Relaxed structures from a DFT study of Cl on O's site in amorphous InGaZnO4 of low density (5.53 g/cm³)

They can include metastable forms and reference structures, such as a clean host or a free molecule. Learned potentials proposed many of the starting structures, and made any amorphous part.

A periodic cell (1 Cl, 24 Ga, 24 In, 95 O and 24 Zn atoms, charge +1), relaxed in r2SCAN:
168
Lattice="13.1141 0 0 0 13.1141 0 0 0 13.1141" pbc="T T T"
Ga 7.274 3.396 0.06
O 5.503 2.977 0.361
In 9.375 6.317 0.4
O 11.794 9.844 0.393
O 11.981 0.468 0.509
O 11.44 6.064 0.471
O 7.843 1.63 0.61
Zn 0.598 10.113 0.58
O 2.186 2.294 0.701
O 3.632 5.171 0.672
O 6.474 9.392 0.843
O 5.997 12.121 0.838
Zn 1.89 4.172 0.87
Ga 4.949 10.496 0.866
O 8.194 4.606 1.103
In 7.795 11.039 1.131
O 2.227 12.31 1.222
Cl 3.256 8.227 1.428
O 6.235 6.599 1.649
Ga 2.573 0.902 1.807
Ga 4.47 6.363 1.753
O 9.772 0.43 1.949
O 4.424 1.009 2.086
Zn 4.663 3.017 2.113
In 10.783 9.125 2.073
Zn 12.302 5.822 2.224
O 9.33 7.553 2.167
O 9.461 10.654 2.216
Ga 11.591 0.66 2.3
Ga 8.352 1.488 2.405
O 1.123 9.919 2.425
O 0.86 4.641 2.468
O 12.37 7.739 2.525
O 4.245 10.851 2.565
Ga 2.421 11.181 2.69
O 11.729 2.436 2.846
Ga 7.622 4.497 2.925
In 7.376 7.718 3.051
O 1.518 1.224 3.232
In 5.389 12.617 3.158
Zn 0.459 2.773 3.321
O 8.842 3.054 3.27
O 5.981 3.837 3.292
O 6.97 11.205 3.253
O 3.614 6.229 3.378
O 7.084 0.823 3.54
O 3.287 3.494 3.567
Ga 2.273 5 3.647
Ga 0.125 8.939 3.615
O 12.302 12.774 3.611
Ga 10.556 3.42 3.838
O 11.212 5.143 3.768
Zn 9.922 6.595 3.828
O 5.556 8.223 3.942
O 8.075 5.917 3.952
O 11.641 9.852 4.001
Zn 8.778 10.952 4.016
O 2.106 11.685 4.403
O 8.09 9.108 4.539
Ga 11.524 11.538 4.715
Ga 4.538 6.999 4.761
In 6.085 10.035 4.765
In 0.903 0.186 4.962
In 4.8 3.593 5.065
Ga 6.776 1.133 5.309
O 4.936 1.515 5.33
O 1.642 5.477 5.289
O 0.507 8.255 5.261
O 4.991 11.803 5.267
O 9.826 11.935 5.253
O 0.293 2.185 5.383
O 10.364 7.265 5.596
O 10.439 3.322 5.696
O 5.19 5.575 5.72
O 3.443 7.997 5.814
Ga 1.792 7.201 6.014
Zn 3.108 11.61 5.974
O 12.733 11.928 6.071
O 7.129 2.745 6.155
Zn 1.334 3.697 6.194
Zn 8.855 8.423 6.168
Zn 11.976 8.186 6.346
In 11.012 5.332 6.359
O 7.33 12.949 6.504
Zn 3.586 1.303 6.753
O 3.127 3.255 6.769
O 6.026 9.719 6.843
O 2.123 0.108 6.889
In 11.985 2.152 6.923
O 12.7 4.154 7.047
In 8.875 2.953 7.228
Zn 4.351 8.848 7.314
In 9.2 12.339 7.258
O 7.669 7.325 7.448
O 8.925 10.023 7.403
In 5.69 11.901 7.424
O 10.136 1.339 7.564
In 5.945 5.979 7.567
O 3.586 10.625 7.571
O 9.418 4.889 7.718
O 11.917 6.678 7.722
O 11.926 9.449 7.745
Ga 12.559 11.175 7.715
Zn 6.086 2.14 7.784
O 1.595 7.05 7.792
Zn 0.334 5.592 8.141
O 4.952 0.658 8.156
O 5.392 3.979 8.257
O 10.956 11.838 8.407
In 7.288 9.407 8.542
O 12.644 1.146 8.633
Ga 8.676 6.254 8.649
O 4.688 7.356 8.611
Zn 10.349 9.928 8.823
In 3.371 3.779 8.866
O 7.566 2.654 8.969
O 0.797 11.35 8.96
In 1.434 0.437 9.138
Ga 2.616 10.807 9.093
Zn 2.768 7.417 9.187
O 6.438 11.195 9.225
O 1.518 4.599 9.268
Zn 11.698 7.554 9.421
O 8.698 13.062 9.362
O 7.039 5.699 9.454
In 10.827 0.477 9.621
O 2.937 1.941 9.711
O 9.713 7.282 9.694
Ga 6.42 4.022 10.002
O 2.418 9.231 10.026
O 3.053 12.281 10.033
Zn 4.631 0.386 10.149
Zn 5.784 7.098 10.334
O 7.024 8.502 10.345
Ga 7.997 1.524 10.42
O 9.133 10.016 10.351
Zn 7.799 11.752 10.537
O 11.915 9.152 10.615
O 4.628 4.412 10.669
O 12.672 6.367 10.775
Zn 0.548 9.922 10.757
Ga 1.082 5.419 10.859
O 2.575 6.587 10.988
O 6.513 0.544 11.071
Ga 8.718 8.127 11.059
O 0.781 0.9 11.195
O 9.729 1.587 11.169
O 7.424 3.303 11.367
O 11.335 12.356 11.358
In 2.376 2.113 11.759
Ga 3.803 5.434 11.947
In 10.541 10.418 11.888
O 1.91 4.247 12.018
O 4.822 7.134 12.018
In 3.026 8.507 12.003
O 3.86 0.599 12.086
O 0.898 11.345 12.147
O 7.884 6.767 12.163
Zn 2.818 12.017 12.218
Ga 12.931 12.856 12.21
In 12.147 7.707 12.394
O 9.982 8.299 12.456
O 0.971 8.601 12.455
O 3.862 10.368 12.522
O 8.796 11.733 12.495
In 9.878 0.435 12.888
In 5.689 0.891 13.069
Zn 6.442 7.654 13.075

A periodic cell (1 Cl, 24 Ga, 24 In, 95 O and 24 Zn atoms, charge +1), relaxed in HSE06:
168
Lattice="13.1141 0 0 0 13.1141 0 0 0 13.1141" pbc="T T T"
Ga 7.3 3.379 0.067
O 5.544 2.928 0.401
O 11.419 6.08 0.447
In 9.364 6.329 0.409
O 11.781 9.848 0.399
O 11.953 0.473 0.498
O 7.897 1.63 0.606
O 3.655 5.181 0.649
Zn 0.584 10.114 0.59
O 2.2 2.277 0.694
O 6.46 9.442 0.762
Ga 4.942 10.524 0.838
O 6.006 12.145 0.842
Zn 1.93 4.156 0.863
O 8.184 4.612 1.111
In 7.791 11.034 1.117
O 2.213 12.314 1.23
Cl 3.262 8.23 1.414
Ga 4.474 6.373 1.738
O 6.232 6.648 1.657
Ga 2.565 0.898 1.823
O 9.769 0.4 1.958
O 4.404 0.985 2.131
In 10.774 9.115 2.064
Zn 4.709 2.961 2.158
Zn 12.304 5.817 2.188
O 9.326 7.544 2.182
O 9.434 10.615 2.203
Ga 11.58 0.65 2.295
Ga 8.362 1.468 2.409
O 1.136 9.903 2.432
O 0.883 4.638 2.451
O 12.357 7.739 2.514
O 4.243 10.858 2.538
Ga 2.421 11.178 2.686
O 11.712 2.414 2.862
Ga 7.639 4.47 2.938
In 7.39 7.676 3.098
In 5.4 12.595 3.147
O 1.51 1.244 3.239
Zn 0.437 2.779 3.3
O 8.851 3.033 3.27
O 5.995 3.837 3.324
O 6.968 11.189 3.253
O 3.621 6.233 3.361
O 7.075 0.823 3.537
O 3.301 3.505 3.583
Ga 2.283 5.004 3.633
Ga 0.115 8.93 3.604
O 12.305 12.77 3.598
O 11.21 5.126 3.691
Ga 10.557 3.424 3.847
Zn 9.946 6.573 3.839
O 8.094 5.889 3.961
O 5.578 8.216 3.966
O 11.642 9.86 3.974
Zn 8.786 10.927 4.005
O 2.12 11.715 4.387
O 8.09 9.091 4.552
Ga 11.532 11.537 4.702
Ga 4.534 6.996 4.752
In 6.097 10.031 4.767
In 0.9 0.193 4.952
In 4.787 3.611 5.076
O 0.498 8.236 5.245
O 9.834 11.915 5.249
Ga 6.794 1.143 5.307
O 1.651 5.474 5.273
O 5.003 11.802 5.265
O 4.969 1.564 5.395
O 0.277 2.178 5.398
O 10.374 7.23 5.621
O 10.441 3.371 5.708
O 5.181 5.581 5.728
O 3.437 7.992 5.796
Ga 1.792 7.197 5.996
Zn 3.109 11.629 5.97
O 12.739 11.927 6.053
O 7.187 2.729 6.167
Zn 1.331 3.694 6.179
Zn 8.855 8.398 6.179
In 10.996 5.332 6.435
Zn 11.995 8.172 6.372
O 7.343 12.941 6.489
Zn 3.581 1.317 6.78
O 3.116 3.265 6.789
O 6.019 9.726 6.837
O 2.121 0.119 6.876
In 11.996 2.165 6.942
O 12.701 4.157 7.062
In 9.209 12.348 7.238
In 8.891 2.958 7.257
Zn 4.338 8.857 7.294
O 7.653 7.295 7.448
O 8.922 10.009 7.408
In 5.704 11.912 7.407
O 10.152 1.355 7.552
In 5.92 5.979 7.577
O 3.568 10.624 7.567
O 11.919 9.469 7.733
Ga 12.554 11.185 7.699
Zn 6.092 2.154 7.767
O 9.423 4.878 7.785
O 11.927 6.679 7.751
O 1.603 7.054 7.771
Zn 0.356 5.595 8.139
O 4.966 0.655 8.159
O 5.38 3.984 8.261
O 10.95 11.854 8.382
In 7.281 9.415 8.522
O 12.636 1.154 8.649
O 4.673 7.364 8.601
Ga 8.645 6.251 8.675
Zn 10.349 9.943 8.819
In 3.367 3.766 8.875
O 0.789 11.367 8.94
O 7.556 2.661 8.98
In 1.417 0.436 9.148
Ga 2.598 10.81 9.082
Zn 2.749 7.421 9.192
O 6.447 11.2 9.197
O 1.545 4.628 9.277
O 8.705 13.075 9.341
O 7.012 5.699 9.463
Zn 11.677 7.514 9.463
In 10.82 0.472 9.618
O 2.908 1.941 9.709
O 9.696 7.279 9.7
Ga 6.411 4.021 10.009
O 2.402 9.24 10.028
O 3.031 12.281 10.025
Zn 4.625 0.368 10.137
Zn 5.776 7.133 10.319
O 7.046 8.504 10.311
Ga 7.998 1.529 10.417
O 9.144 10.031 10.362
Zn 7.817 11.752 10.509
O 11.911 9.142 10.622
O 4.623 4.404 10.672
O 12.675 6.353 10.804
Zn 0.541 9.917 10.773
Ga 1.085 5.41 10.874
O 2.566 6.594 11.002
O 6.526 0.539 11.07
Ga 8.724 8.143 11.061
O 0.784 0.892 11.204
O 9.727 1.573 11.165
O 11.332 12.351 11.34
O 7.412 3.301 11.375
In 2.37 2.102 11.759
Ga 3.811 5.452 11.932
In 10.543 10.424 11.896
O 1.91 4.23 12.012
O 4.815 7.154 12.001
In 3.01 8.516 12.005
O 3.867 0.601 12.071
O 7.893 6.798 12.175
O 0.875 11.351 12.155
Zn 2.795 12.024 12.214
Ga 12.91 12.86 12.204
In 12.139 7.715 12.395
O 9.985 8.315 12.456
O 0.962 8.599 12.466
O 3.837 10.375 12.516
O 8.812 11.739 12.511
In 9.862 0.443 12.893
In 5.696 0.882 13.04
Zn 6.436 7.675 13.073

A periodic cell (1 Cl, 24 Ga, 24 In, 95 O and 24 Zn atoms, charge -1), relaxed in r2SCAN:
168
Lattice="13.1141 0 0 0 13.1141 0 0 0 13.1141" pbc="T T T"
O 5.404 3.248 0.092
Ga 7.275 3.53 0.117
Zn 6.361 7.507 0.053
O 11.967 0.6 0.421
Cl 1.126 6.166 0.533
O 11.331 5.74 0.577
In 9.373 6.237 0.606
O 6.341 9.425 0.604
Zn 0.515 10.274 0.567
O 11.721 10.517 0.563
O 1.908 2.264 0.685
O 7.526 1.772 0.767
Ga 4.857 10.53 0.811
O 5.892 12.169 0.775
Zn 1.985 4.114 1.022
In 7.682 11.01 1.023
O 3.791 4.958 1.066
O 8.057 4.702 1.297
O 2.119 12.355 1.294
Ga 4.116 6.777 1.515
O 9.719 0.542 1.824
Ga 2.559 0.948 1.789
O 5.965 6.735 1.823
In 10.741 9.181 1.865
O 4.438 1.2 1.98
O 9.336 10.623 2.114
Ga 11.552 0.737 2.21
Zn 4.644 3.385 2.161
Zn 12.321 5.736 2.308
O 9.268 7.605 2.252
O 1.268 9.723 2.294
Ga 8.288 1.529 2.438
O 12.259 7.742 2.365
O 4.193 10.882 2.521
Ga 2.368 11.15 2.681
O 0.822 4.547 2.75
O 11.741 2.46 2.87
In 5.369 12.671 3.041
Ga 7.609 4.48 3.125
O 6.925 11.202 3.145
O 3.225 6.714 3.223
In 7.284 7.695 3.155
O 8.876 3.051 3.327
O 1.722 1.31 3.357
Zn 0.489 2.754 3.426
O 6.047 3.683 3.454
Ga 0.096 8.899 3.469
O 12.314 12.822 3.47
O 7.105 0.747 3.586
O 3.369 3.754 3.721
Ga 2.273 5.19 3.715
O 11.681 9.923 3.821
Ga 10.586 3.43 3.89
O 11.182 5.18 3.87
Zn 9.922 6.676 3.868
O 5.494 8.453 3.917
Zn 8.746 10.945 3.909
O 8.073 5.946 4.078
O 1.965 11.555 4.41
Ga 4.362 7.24 4.586
O 8.068 9.146 4.589
Ga 11.523 11.584 4.577
In 6.115 10.182 4.799
In 0.917 0.205 4.932
O 0.458 8.168 5.11
O 4.973 11.93 5.159
O 9.81 11.888 5.17
In 4.79 3.73 5.273
Ga 6.754 1.047 5.353
O 4.986 1.621 5.416
O 0.261 2.201 5.399
O 1.729 5.56 5.427
O 5.152 5.86 5.504
O 10.39 7.289 5.641
O 10.486 3.332 5.751
O 3.373 8.208 5.793
Zn 3.148 11.644 5.875
O 12.582 12.165 5.997
Ga 1.781 7.316 6.057
O 7.301 2.599 6.186
Zn 1.294 3.755 6.201
Zn 8.92 8.491 6.186
Zn 12.037 8.18 6.322
In 11.073 5.367 6.411
O 7.304 12.777 6.486
Zn 3.594 1.284 6.708
O 2.134 0.106 6.802
O 2.992 3.166 6.794
In 11.975 2.173 6.924
O 6.04 9.804 6.866
O 12.726 4.193 7.153
In 9.201 12.233 7.203
In 8.93 2.985 7.301
Zn 4.336 8.93 7.305
In 5.945 6.089 7.408
O 7.743 7.345 7.436
O 11.934 9.609 7.483
O 8.964 9.99 7.528
O 10.11 1.318 7.608
O 5.3 4.077 7.582
O 3.67 10.775 7.554
Ga 12.545 11.306 7.598
In 5.687 11.906 7.589
Zn 6.082 2.262 7.748
O 9.485 4.91 7.768
O 11.982 6.73 7.769
O 1.595 7.235 7.838
O 5.006 0.722 8.166
Zn 0.447 5.661 8.232
O 10.934 11.849 8.4
In 7.252 9.303 8.547
O 12.609 1.218 8.632
O 4.758 7.442 8.573
Ga 8.679 6.264 8.69
In 3.51 3.765 8.788
Zn 10.512 9.881 8.846
O 0.804 11.572 8.762
Ga 2.559 10.932 9.004
In 1.411 0.523 9.073
O 7.532 2.665 9.064
Zn 2.786 7.655 9.248
O 1.79 4.79 9.286
O 7.024 5.602 9.285
O 6.464 11.081 9.35
O 8.621 12.928 9.337
Zn 11.768 7.436 9.542
In 10.809 0.486 9.578
O 2.907 1.953 9.665
O 9.784 7.131 9.838
O 2.331 9.418 9.93
O 3.055 12.355 10.015
Zn 4.534 0.592 10.14
Ga 6.721 4.014 10.185
Ga 7.948 1.296 10.314
Zn 5.71 6.963 10.337
O 7.109 8.269 10.293
O 11.934 9.262 10.33
O 4.895 3.992 10.458
O 9.225 9.886 10.475
Zn 7.939 11.502 10.553
O 12.953 6.285 10.769
Zn 0.633 9.769 10.78
Ga 1.579 5.569 10.946
O 2.818 6.92 11.022
O 6.334 0.871 11.082
O 0.694 0.976 11.122
O 9.623 1.51 11.121
Ga 8.814 8.109 11.13
O 11.315 12.383 11.311
O 7.835 3.755 11.559
In 2.299 2.108 11.736
In 10.779 10.345 11.847
O 2.523 4.21 11.917
O 5.323 6.247 12.04
O 3.751 0.62 12.146
O 0.875 11.404 12.063
Zn 2.797 11.963 12.077
Ga 12.921 12.898 12.17
Ga 4.408 4.648 12.278
O 8.062 7.043 12.425
O 8.704 11.745 12.422
In 12.27 7.278 12.517
O 0.772 8.696 12.488
O 10.398 8.286 12.598
In 2.879 8.221 12.708
O 3.579 10.263 12.674
In 9.925 0.323 12.804
In 5.576 1.014 13.103

A periodic cell (1 Cl, 24 Ga, 24 In, 95 O and 24 Zn atoms, charge -1), relaxed in HSE06:
168
Lattice="13.1141 0 0 0 13.1141 0 0 0 13.1141" pbc="T T T"
Zn 6.369 7.524 0.048
O 5.404 3.251 0.09
Ga 7.272 3.529 0.123
O 11.944 0.59 0.411
Cl 1.13 6.166 0.545
O 6.33 9.456 0.544
O 11.317 5.733 0.57
In 9.367 6.225 0.622
Zn 0.51 10.273 0.57
O 11.714 10.507 0.555
O 1.922 2.258 0.682
O 7.496 1.783 0.788
Ga 4.847 10.538 0.781
O 5.884 12.178 0.771
Zn 1.991 4.108 1.018
In 7.67 11.008 1.003
O 3.799 4.954 1.076
O 8.051 4.699 1.307
O 2.119 12.354 1.3
Ga 4.121 6.771 1.521
O 9.702 0.55 1.804
Ga 2.554 0.943 1.795
O 5.968 6.785 1.824
In 10.739 9.17 1.848
O 4.432 1.187 1.983
O 9.318 10.585 2.078
Ga 11.529 0.741 2.199
Zn 4.649 3.371 2.177
Zn 12.315 5.725 2.297
O 9.271 7.592 2.26
O 1.26 9.726 2.303
Ga 8.275 1.522 2.442
O 12.256 7.747 2.353
O 4.191 10.871 2.49
O 0.836 4.54 2.744
Ga 2.372 11.145 2.677
O 11.718 2.452 2.879
In 5.379 12.648 3.008
Ga 7.614 4.469 3.134
O 6.933 11.188 3.127
O 3.247 6.703 3.231
In 7.294 7.684 3.175
O 8.87 3.04 3.334
O 1.704 1.312 3.351
Zn 0.464 2.75 3.421
O 6.044 3.699 3.471
Ga 0.083 8.899 3.466
O 12.292 12.831 3.458
O 7.091 0.74 3.59
O 3.375 3.754 3.741
Ga 2.28 5.186 3.709
O 11.168 5.169 3.828
O 11.674 9.931 3.8
Ga 10.575 3.432 3.901
Zn 9.923 6.659 3.886
Zn 8.762 10.917 3.88
O 5.524 8.446 3.964
O 8.068 5.939 4.078
O 1.979 11.575 4.396
Ga 4.371 7.239 4.595
O 8.077 9.14 4.594
Ga 11.52 11.588 4.561
In 6.134 10.196 4.796
In 0.917 0.208 4.923
O 0.453 8.166 5.104
O 4.995 11.945 5.101
O 9.807 11.867 5.164
In 4.786 3.743 5.282
Ga 6.752 1.026 5.359
O 0.249 2.199 5.408
O 1.72 5.562 5.41
O 5.011 1.659 5.486
O 5.144 5.86 5.527
O 10.396 7.259 5.666
O 10.492 3.363 5.766
O 3.371 8.203 5.788
Zn 3.182 11.692 5.849
Ga 1.781 7.313 6.042
O 12.585 12.166 5.97
O 7.345 2.557 6.199
Zn 1.293 3.755 6.189
Zn 8.915 8.472 6.194
Zn 12.05 8.169 6.343
In 11.061 5.365 6.472
O 7.299 12.753 6.495
Zn 3.588 1.31 6.746
O 2.143 0.119 6.766
O 2.986 3.187 6.821
In 11.982 2.188 6.939
O 6.049 9.826 6.861
O 12.728 4.195 7.165
In 9.195 12.206 7.189
In 8.939 2.984 7.319
Zn 4.338 8.953 7.283
In 5.928 6.088 7.424
O 7.729 7.328 7.443
O 11.925 9.632 7.457
O 8.96 9.975 7.544
O 3.692 10.807 7.54
O 10.127 1.341 7.615
O 5.296 4.082 7.593
Ga 12.539 11.321 7.573
In 5.703 11.906 7.626
Zn 6.088 2.265 7.729
O 9.475 4.902 7.805
O 11.993 6.727 7.79
O 1.613 7.215 7.819
O 5.018 0.713 8.181
Zn 0.468 5.655 8.232
O 10.928 11.864 8.374
In 7.245 9.292 8.539
O 12.603 1.231 8.646
O 4.765 7.463 8.566
Ga 8.658 6.261 8.711
O 0.806 11.61 8.716
In 3.51 3.766 8.803
Zn 10.525 9.89 8.842
Ga 2.548 10.96 8.962
In 1.39 0.536 9.1
O 7.527 2.661 9.074
Zn 2.788 7.659 9.244
O 1.814 4.808 9.305
O 7.008 5.593 9.291
O 8.617 12.921 9.322
O 6.475 11.058 9.358
In 10.796 0.484 9.564
Zn 11.763 7.402 9.576
O 2.888 1.961 9.668
O 9.78 7.121 9.842
O 2.312 9.436 9.86
O 3.033 12.362 10.005
Zn 4.523 0.597 10.145
Ga 6.719 4.003 10.192
Ga 7.941 1.279 10.302
Zn 5.729 6.968 10.338
O 7.144 8.255 10.275
O 11.951 9.262 10.306
O 4.894 3.991 10.464
O 9.253 9.888 10.505
Zn 7.957 11.489 10.555
O 12.952 6.269 10.801
Zn 0.655 9.745 10.787
Ga 1.586 5.574 10.962
O 2.791 6.95 11.031
O 6.333 0.883 11.087
O 0.7 0.98 11.14
O 9.614 1.491 11.11
Ga 8.839 8.11 11.137
O 11.309 12.379 11.297
O 7.829 3.786 11.572
In 2.303 2.11 11.743
In 10.832 10.323 11.829
O 2.529 4.212 11.927
O 5.31 6.26 12.042
O 3.752 0.625 12.137
O 0.857 11.406 12.06
Zn 2.784 11.959 12.057
Ga 12.906 12.9 12.163
Ga 4.416 4.651 12.286
O 8.087 7.073 12.449
O 8.668 11.782 12.427
In 12.279 7.257 12.541
O 0.772 8.686 12.498
O 10.435 8.28 12.585
In 2.877 8.213 12.732
O 3.563 10.255 12.658
In 9.921 0.31 12.788
In 5.57 1.018 13.1

A periodic cell (24 Ga, 24 In, 96 O and 24 Zn atoms), relaxed in r2SCAN:
168
Lattice="13.1141 0 0 0 13.1141 0 0 0 13.1141" pbc="T T T"
Ga 7.363 3.417 0.009
O 5.474 3.114 0.091
Zn 6.369 7.681 0.131
O 4.382 7.64 0.217
O 12.017 0.572 0.443
In 9.526 6.38 0.467
O 11.708 10.592 0.529
O 2.076 2.411 0.599
O 11.405 5.57 0.635
Zn 0.471 10.173 0.578
O 7.6 1.69 0.71
Zn 1.711 4.276 0.834
O 5.945 12.139 0.836
Ga 4.949 10.484 0.945
O 8.191 4.69 1.013
O 3.74 4.879 0.957
O 6.494 9.434 1.011
In 7.777 11.124 1.151
O 2.192 12.399 1.225
Ga 4.419 6.47 1.631
Ga 2.537 1.016 1.732
O 6.25 6.486 1.806
In 10.826 9.156 1.808
O 9.736 0.521 1.851
O 4.426 1.156 1.962
Zn 4.588 3.197 2.058
Ga 11.572 0.734 2.223
O 9.368 7.586 2.225
O 12.46 7.725 2.229
O 9.379 10.558 2.219
O 1.32 9.765 2.292
Ga 8.319 1.562 2.42
Zn 12.299 5.759 2.364
O 0.841 4.643 2.607
O 4.229 10.903 2.613
Ga 2.396 11.213 2.648
O 11.727 2.486 2.842
Ga 7.57 4.638 2.819
In 7.388 7.788 3.066
O 1.591 1.337 3.233
O 8.838 3.165 3.192
O 6.037 3.769 3.215
O 3.426 6.557 3.201
In 5.359 12.75 3.159
O 6.944 11.327 3.275
Zn 0.446 2.834 3.397
Ga 0.16 8.884 3.443
O 12.292 12.841 3.525
O 7.111 0.879 3.607
O 3.353 3.642 3.627
Ga 2.316 5.114 3.627
Ga 10.531 3.443 3.83
O 11.741 9.893 3.764
O 11.211 5.183 3.945
Zn 9.89 6.658 3.877
O 5.529 8.288 3.902
O 8.061 5.954 3.963
Zn 8.764 10.954 3.997
O 2.026 11.673 4.364
O 8.032 9.173 4.582
Ga 11.558 11.528 4.588
Ga 4.48 7.052 4.67
In 6.026 10.109 4.721
In 0.897 0.246 4.902
In 4.901 3.604 5.035
O 0.438 8.115 5.08
O 4.897 1.497 5.223
O 9.869 11.852 5.238
O 1.76 5.495 5.321
O 4.944 11.859 5.274
Ga 6.728 1.147 5.375
O 0.323 2.252 5.399
O 10.369 7.337 5.601
O 10.454 3.253 5.673
O 5.181 5.634 5.671
O 3.391 8.043 5.743
Zn 3.061 11.636 5.941
Ga 1.758 7.227 5.984
O 12.688 12.048 5.979
O 6.98 2.807 6.231
Zn 1.38 3.766 6.229
Zn 8.928 8.572 6.178
In 11.118 5.354 6.282
Zn 12.034 8.147 6.347
O 7.334 12.945 6.51
Zn 3.6 1.324 6.712
O 2.122 0.144 6.808
O 3.19 3.276 6.807
O 5.978 9.766 6.812
In 11.97 2.207 6.908
O 12.755 4.224 7.111
In 8.851 2.974 7.185
Zn 4.289 8.882 7.238
In 9.211 12.327 7.237
O 7.735 7.435 7.389
In 5.687 11.898 7.439
In 5.972 6.039 7.534
O 11.847 9.579 7.487
O 10.1 1.346 7.56
O 9.511 4.9 7.561
O 8.885 10.06 7.55
O 3.533 10.643 7.561
Ga 12.529 11.243 7.598
O 1.407 7.229 7.741
O 11.761 6.729 7.815
Zn 6.018 2.244 7.958
O 4.963 0.667 8.12
Zn 0.205 5.725 8.385
O 10.952 11.87 8.391
Ga 8.835 6.31 8.459
O 4.605 7.349 8.457
In 7.156 9.326 8.528
O 12.613 1.209 8.607
O 5.276 3.991 8.707
Zn 10.41 9.95 8.85
O 0.788 11.44 8.806
O 7.633 2.658 8.949
In 3.23 3.709 8.919
In 1.377 0.403 9.046
O 7.261 5.606 9.12
Zn 2.622 7.557 9.097
Ga 2.546 10.81 9.083
O 1.597 4.833 9.334
O 6.406 11.143 9.264
O 8.671 13.004 9.38
In 10.824 0.488 9.602
O 2.871 1.802 9.589
Zn 11.648 7.547 9.611
O 9.652 7.193 9.818
Zn 4.605 0.348 10.111
Ga 6.673 4.18 10.077
O 2.279 9.295 10.078
O 3.058 12.233 10.059
O 6.682 8.24 10.261
O 11.77 9.402 10.307
Ga 8.008 1.481 10.386
Zn 5.234 6.951 10.376
O 8.989 9.834 10.516
O 13.041 6.557 10.594
Zn 7.812 11.677 10.553
O 3.128 6.831 10.839
Zn 0.452 9.808 10.794
Ga 8.423 8.082 10.916
O 6.44 0.629 11.037
Ga 1.635 5.591 11.025
O 0.712 0.847 11.132
O 9.731 1.54 11.166
O 7.625 3.275 11.348
O 3.019 3.975 11.338
O 5.633 5.292 11.297
O 11.299 12.316 11.323
In 2.326 1.993 11.682
In 10.605 10.248 11.902
O 3.831 0.577 12.094
In 2.893 8.506 12.146
O 0.907 11.314 12.09
Zn 2.802 11.977 12.191
Ga 12.899 12.784 12.189
Ga 4.441 4.453 12.389
O 8.015 7.201 12.442
O 0.852 8.616 12.515
O 8.736 11.716 12.462
In 12.576 6.997 12.666
O 3.743 10.334 12.708
In 9.979 0.297 12.81
O 1.132 5.622 12.785
O 10.694 8.153 12.813
In 5.659 0.895 13.049
